Relaxed structures: Zn0.3125Cd0.6875Te/Zn0.75Cd0.0625Mg0.1875Te on Zn0.75Cd0.0625Mg0.1875Te(001)

Each layer is strained to the substrate's lattice, and an alloy is one quasirandom cell.

Bulk Zn0.3125Cd0.6875Te, strained in its (001) plane (11 Cd, 16 Te and 5 Zn atoms), relaxed in r2SCAN+rVV10:
32
Lattice="8.7441 0 0 0 8.7441 0 0 0 13.3089" pbc="T T T"
Zn 4.382 0.047 0.83
Zn 8.735 0.037 0.831
Cd 4.391 4.335 0.832
Zn 8.734 4.332 0.832
Te 2.19 0.007 2.294
Te 6.557 0.109 2.366
Te 2.087 4.375 2.393
Te 6.66 4.269 2.467
Zn 6.581 2.161 4.048
Cd 2.18 2.159 4.072
Cd 2.173 6.594 4.068
Cd 6.571 6.589 4.058
Te 4.481 2.186 5.657
Te 8.647 2.173 5.684
Te 0.009 6.561 5.819
Te 4.361 6.558 5.795
Cd 0.017 0.045 7.486
Cd 4.349 0.049 7.479
Cd 0.019 4.32 7.492
Cd 4.35 4.322 7.485
Te 6.561 0.003 9.176
Te 6.556 4.371 9.2
Te 2.173 0.106 9.267
Te 2.184 4.253 9.294
Zn 2.156 2.163 10.915
Cd 6.583 2.174 10.916
Cd 2.153 6.565 10.906
Cd 6.587 6.572 10.909
Te 4.275 2.091 12.483
Te 0.09 2.186 12.581
Te 4.382 6.663 12.605
Te 8.729 6.553 12.703

Bulk Zn0.75Cd0.0625Mg0.1875Te, strained in its (001) plane (1 Cd, 3 Mg, 16 Te and 12 Zn atoms), relaxed in r2SCAN+rVV10:
32
Lattice="8.7441 0 0 0 8.7441 0 0 0 12.3669" pbc="T T T"
Zn 0.047 0.017 0.749
Zn 4.317 0.023 0.749
Zn 0.072 4.348 0.744
Cd 4.335 4.354 0.751
Te 6.551 0.02 2.171
Te 2.183 0.007 2.341
Te 6.677 4.39 2.271
Te 2.103 4.364 2.432
Zn 2.164 2.161 3.894
Mg 6.56 2.182 3.888
Zn 2.163 6.579 3.906
Mg 6.561 6.607 3.889
Te 0.073 2.176 5.482
Te 4.282 2.182 5.464
Te 0.063 6.562 5.507
Te 4.292 6.555 5.486
Zn 0.04 0.011 6.976
Zn 4.319 0.01 6.977
Zn 0.045 4.353 6.989
Zn 4.321 4.353 6.983
Te 6.563 0.059 8.407
Te 6.556 4.292 8.431
Te 2.184 4.372 8.55
Te 2.169 8.743 8.52
Zn 2.168 2.169 10.026
Zn 6.585 2.16 10.004
Zn 2.167 6.574 10.03
Mg 6.593 6.56 10.017
Te 4.371 2.093 11.478
Te 4.301 6.66 11.546
Te 0.015 2.182 11.567
Te 0.091 6.554 11.644

A superlattice of the two layers (17 Cd, 5 Mg, 48 Te and 26 Zn atoms), relaxed in r2SCAN:
96
Lattice="8.7441 0 0 0 8.7441 0 0 0 38.5137" pbc="T T T"
Zn 4.371 0.022 0.827
Zn 0.001 4.36 0.836
Cd 4.388 4.368 0.817
Zn 8.743 0.016 0.876
Te 2.201 0.002 2.323
Te 6.544 0.08 2.381
Te 2.097 4.382 2.398
Te 6.658 4.289 2.463
Zn 6.581 2.162 4.039
Cd 2.188 2.167 4.088
Cd 2.177 6.589 4.094
Cd 6.569 6.581 4.096
Te 4.49 2.186 5.67
Te 8.645 2.17 5.69
Te 0.014 6.557 5.848
Te 4.36 6.556 5.829
Cd 0.021 0.048 7.511
Cd 4.35 0.055 7.504
Cd 0.024 4.309 7.515
Cd 4.352 4.315 7.509
Te 6.562 0.004 9.206
Te 6.559 4.369 9.222
Te 2.178 0.105 9.3
Te 2.189 4.252 9.319
Zn 2.166 2.166 10.946
Cd 6.582 2.178 10.947
Cd 2.166 6.559 10.941
Cd 6.587 6.568 10.94
Te 4.28 2.098 12.529
Te 0.095 2.197 12.605
Te 8.734 6.54 12.733
Te 4.39 6.655 12.656
Zn -0.001 0.038 14.144
Zn 4.391 0.049 14.185
Cd 4.401 4.333 14.214
Zn 8.743 4.326 14.196
Te 2.177 0.016 15.624
Te 6.59 0.121 15.703
Te 2.088 4.369 15.774
Te 6.678 4.254 15.856
Cd 2.154 2.138 17.446
Zn 6.628 2.135 17.444
Cd 2.139 6.619 17.416
Cd 6.617 6.609 17.397
Te 4.477 2.074 18.996
Te 8.675 2.163 19.147
Te 4.373 6.671 19.078
Te 0.011 6.572 19.227
Cd 4.357 4.346 20.632
Zn 0.015 0.016 20.701
Zn 4.353 0.023 20.655
Zn 0.025 4.35 20.663
Te 6.541 0.008 22.143
Te 2.195 0.015 22.233
Te 6.656 4.374 22.22
Te 2.102 4.363 22.306
Zn 2.165 2.168 23.801
Mg 6.555 2.171 23.831
Zn 2.165 6.579 23.803
Mg 6.556 6.584 23.828
Te 0.078 2.177 25.404
Te 4.274 2.185 25.39
Te 0.069 6.566 25.421
Te 4.283 6.557 25.407
Zn 0.039 0.012 26.904
Zn 4.315 0.011 26.907
Zn 0.043 4.357 26.91
Zn 4.316 4.358 26.908
Te 6.56 0.058 28.344
Te 6.552 4.3 28.36
Te 2.167 0.001 28.454
Te 2.181 4.376 28.473
Zn 6.577 2.167 29.94
Zn 2.168 2.176 29.955
Zn 2.164 6.573 29.961
Mg 6.577 6.56 29.958
Te 4.361 2.104 31.423
Te 0.014 2.196 31.494
Te 4.289 6.654 31.492
Te 0.083 6.545 31.568
Zn 0.04 0.018 33.019
Zn 4.298 0.026 33.055
Zn 0.072 4.351 33.062
Cd 4.32 4.357 33.087
Te 6.558 0.009 34.441
Te 2.146 0.015 34.639
Te 6.678 4.38 34.59
Te 2.085 4.373 34.783
Zn 2.127 2.148 36.227
Mg 6.593 2.147 36.168
Zn 2.124 6.611 36.244
Mg 6.591 6.616 36.172
Te 4.311 2.084 37.704
Te 4.318 6.673 37.726
Te 0.042 2.168 37.852
Te 0.028 6.581 37.875
